Relaxed crystal structures

CdSn2As2 (P4/mmm), relaxed in r2SCAN+rVV10:
{"group": "P4/mmm", "cell": {"a": 3.765, "c": 8.762}, "sites": [["Cd", "1a", 0, 0, 0], ["Sn", "2h", 0.5, 0.5, 0.2348], ["As", "2g", 0, 0, 0.359]]}

CdSn2As2 (C2), relaxed in r2SCAN+rVV10:
{"group": "C2", "cell": {"a": 13.782, "b": 18.514, "c": 9.76, "beta": 135.09}, "sites": [["Cd", "2a", 0, 0, 0], ["Cd", "2a", 0, 0.6608, 0], ["Cd", "4c", 0.2946, 0.1706, 0.3881], ["Cd", "4c", 0.313, 0.8323, 0.4077], ["Sn", "2a", 0, 0.3227, 0], ["Sn", "4c", 0.298, 0.5001, 0.4184], ["Sn", "4c", 0.1212, 0.1725, 0.8307], ["Sn", "4c", 0.0926, 0.5072, 0.7877], ["Sn", "4c", 0.0841, 0.8347, 0.7843], ["Sn", "2b", 0, 0.0899, 0.5], ["Sn", "4c", 0.1996, 0.4174, 0.1012], ["As", "2b", 0, 0.7505, 0.5], ["As", "2b", 0, 0.4235, 0.5], ["As", "4c", 0.202, 0.0841, 0.1047], ["As", "4c", 0.1862, 0.7534, 0.0854], ["As", "4c", 0.1055, 0.5882, 0.314], ["As", "4c", 0.0928, 0.2465, 0.2984], ["As", "4c", 0.1095, 0.9136, 0.297]]}

CdSn2As2 (C2), relaxed in r2SCAN+rVV10:
{"group": "C2", "cell": {"a": 12.396, "b": 12.419, "c": 30.465, "beta": 90.01}, "sites": [["As", "2a", 0, 0, 0], ["As", "2a", 0, 0.4996, 0], ["As", "4c", 0.2501, 0.2555, -0.0001], ["Cd", "4c", 0.875, 0.1276, 0.0481], ["Cd", "4c", 0.8751, 0.6278, 0.0481], ["Sn", "4c", 0.6248, 0.3779, 0.0483], ["Sn", "4c", 0.1253, 0.3775, 0.0483], ["As", "4c", 0.0036, 0.2514, 0.0964], ["As", "4c", 0.0029, 0.7525, 0.0965], ["As", "4c", 0.2473, 0.5031, 0.0965], ["As", "4c", 0.7463, 0.5038, 0.0964], ["Sn", "4c", 0.1249, 0.1275, 0.1459], ["Sn", "4c", 0.1252, 0.6279, 0.145], ["Cd", "4c", 0.3754, 0.378, 0.1442], ["Cd", "4c", 0.8746, 0.3772, 0.143], ["As", "4c", -0.0015, 0.0042, 0.1938], ["As", "4c", -0.0023, 0.5044, 0.1918], ["As", "4c", 0.2517, 0.2511, 0.1932], ["As", "4c", 0.7521, 0.251, 0.1925], ["Sn", "4c", 0.8741, 0.1284, 0.242], ["Sn", "4c", 0.876, 0.6269, 0.2413], ["Cd", "4c", 0.626, 0.3755, 0.2409], ["Cd", "4c", 0.124, 0.38, 0.2399], ["As", "4c", 0.0027, 0.2513, 0.2894], ["As", "4c", -0.006, 0.7563, 0.29], ["As", "4c", 0.2546, 0.4977, 0.2899], ["As", "4c", 0.7489, 0.5053, 0.2895], ["Cd", "4c", 0.1264, 0.129, 0.3423], ["Cd", "4c", 0.373, 0.3757, 0.3445], ["Sn", "4c", 0.1241, 0.6267, 0.3333], ["Sn", "4c", 0.8764, 0.3788, 0.3346], ["As", "4c", 0.0011, 0.0023, 0.39], ["As", "4c", 0.2484, 0.2523, 0.3933], ["Sn", "4c", 0.0034, 0.5006, 0.3914], ["Sn", "4c", 0.747, 0.2551, 0.389], ["Sn", "4c", 0.8807, 0.1221, 0.441], ["Sn", "4c", 0.8696, 0.633, 0.4446], ["Sn", "4c", 0.6176, 0.3852, 0.4429], ["Sn", "4c", 0.1322, 0.3704, 0.4465], ["Sn", "2b", 0, 0.2454, 0.5], ["Sn", "2b", 0, 0.7564, 0.5], ["Sn", "4c", 0.2554, 0.5045, 0.4999]]}

CdSn2As2 (R-3m), relaxed in r2SCAN+rVV10:
{"group": "R-3m", "cell": {"a": 4.293, "c": 46.414}, "sites": [["Cd", "6c", 0, 0, 0.353], ["As", "6c", 0, 0, 0.2908], ["Sn", "6c", 0, 0, 0.0792], ["As", "6c", 0, 0, 0.4481], ["Sn", "6c", 0, 0, 0.1892]]}

CdSn2As2 (P21), relaxed in r2SCAN+rVV10:
{"group": "P2_1", "cell": {"a": 13.043, "b": 7.171, "c": 21.705, "beta": 120.07}, "sites": [["Cd", "2a", 0.1012, 0.0004, 0.1271], ["Cd", "2a", 0.1125, 0.0025, 0.3329], ["Cd", "2a", 0.1201, 0.0047, 0.539], ["Cd", "2a", 0.1158, 0.004, 0.7375], ["Sn", "2a", 0.1151, -0.0047, 0.9304], ["Sn", "2a", 0.4367, -0.0012, 0.1229], ["Sn", "2a", 0.4227, -0.0447, 0.3249], ["Sn", "2a", 0.4293, -0.043, 0.5324], ["Sn", "2a", 0.4404, -0.0448, 0.7416], ["Cd", "2a", 0.4424, 0.0043, 0.9327], ["Sn", "2a", 0.7753, -0.0027, 0.1364], ["Sn", "2a", 0.7803, -0.0019, 0.3356], ["Sn", "2a", 0.7835, -0.0006, 0.5333], ["Sn", "2a", 0.7936, -0.0023, 0.7356], ["Cd", "2a", 0.7795, 0, 0.9338], ["As", "2a", 0.1041, 0.3735, 0.1316], ["As", "2a", 0.1033, 0.3717, 0.3344], ["As", "2a", 0.1033, 0.3741, 0.5312], ["As", "2a", 0.1097, 0.3743, 0.7309], ["As", "2a", 0.1198, 0.3653, 0.9322], ["As", "2a", 0.4387, 0.3639, 0.1249], ["Sn", "2a", 0.4355, 0.3436, 0.3258], ["Sn", "2a", 0.445, 0.3446, 0.5336], ["Sn", "2a", 0.4494, 0.3462, 0.7401], ["As", "2a", 0.4437, 0.3736, 0.9359], ["As", "2a", 0.7748, 0.3664, 0.1327], ["As", "2a", 0.7823, 0.3631, 0.3314], ["As", "2a", 0.7923, 0.3632, 0.5371], ["As", "2a", 0.7986, 0.362, 0.7423], ["As", "2a", 0.7835, 0.3739, 0.9381]]}

CdSn2As2 (F222), relaxed in r2SCAN+rVV10:
{"group": "F222", "cell": {"a": 18.443, "b": 6.211, "c": 30.721}, "sites": [["Sn", "4a", 0, 0, 0], ["Cd", "8g", 0, 0, 0.1974], ["Cd", "8g", 0, 0, 0.4037], ["Cd", "8e", 0.3347, 0, 0], ["Sn", "16k", 0.3407, -0.0067, 0.1994], ["Sn", "16k", 0.3368, 0.0278, 0.4029], ["Sn", "4c", 0.25, 0.25, 0.25], ["Sn", "8h", 0.25, 0.25, 0.6462], ["As", "8h", 0.25, 0.25, 0.4532], ["As", "8j", 0.576, 0.25, 0.25], ["As", "16k", 0.5832, 0.2397, 0.451], ["As", "16k", 0.5788, 0.2599, 0.6486]]}

MgSn2As2 (C2), no spin, relaxed in r2SCAN+rVV10:
{"group": "C2", "cell": {"a": 13.692, "b": 18.407, "c": 9.69, "beta": 134.98}, "sites": [["Mg", "2a", 0, 0, 0], ["Mg", "2a", 0, 0.6612, 0], ["Mg", "4c", 0.2946, 0.17, 0.3891], ["Mg", "4c", 0.3127, 0.8323, 0.4071], ["Sn", "2a", 0, 0.3212, 0], ["Sn", "4c", 0.2964, 0.4993, 0.42], ["Sn", "4c", 0.1214, 0.1717, 0.8309], ["Sn", "4c", 0.0933, 0.5071, 0.7873], ["Sn", "4c", 0.0821, 0.8338, 0.7833], ["Sn", "2b", 0, 0.0878, 0.5], ["Sn", "4c", 0.2004, 0.4168, 0.1021], ["As", "2b", 0, 0.7485, 0.5], ["As", "2b", 0, 0.422, 0.5], ["As", "4c", 0.2013, 0.0841, 0.1074], ["As", "4c", 0.1859, 0.7527, 0.0871], ["As", "4c", 0.1042, 0.5893, 0.3129], ["As", "4c", 0.0944, 0.2455, 0.3017], ["As", "4c", 0.111, 0.9129, 0.2936]]}

MgSn2As2 (R-3m), no spin, relaxed in r2SCAN+rVV10:
{"group": "R-3m", "cell": {"a": 4.042, "c": 25.141}, "sites": [["Mg", "3a", 0, 0, 0], ["As", "6c", 0, 0, 0.397], ["Sn", "6c", 0, 0, 0.2112]]}

CdSn2As2 (R3m), relaxed in r2SCAN+rVV10:
{"group": "R3m", "cell": {"a": 4.119, "c": 27.024}, "sites": [["Sn", "3a", 0, 0, 0], ["As", "3a", 0, 0, 0.723], ["Cd", "3a", 0, 0, 0.4422], ["As", "3a", 0, 0, 0.5386], ["Sn", "3a", 0, 0, 0.2519]]}

CdSn2As2 (Pc), relaxed in r2SCAN+rVV10:
{"group": "Pc", "cell": {"a": 6.735, "b": 4.12, "c": 10.41, "beta": 112.74}, "sites": [["Cd", "2a", 0, 0.2523, 0], ["Sn", "2a", 0.294, 0.48, 0.7533], ["Sn", "2a", 0.7032, 0.0084, 0.6058], ["As", "2a", 0.2981, 0.0134, 0.4193], ["As", "2a", 0.6985, 0.495, 0.2693]]}
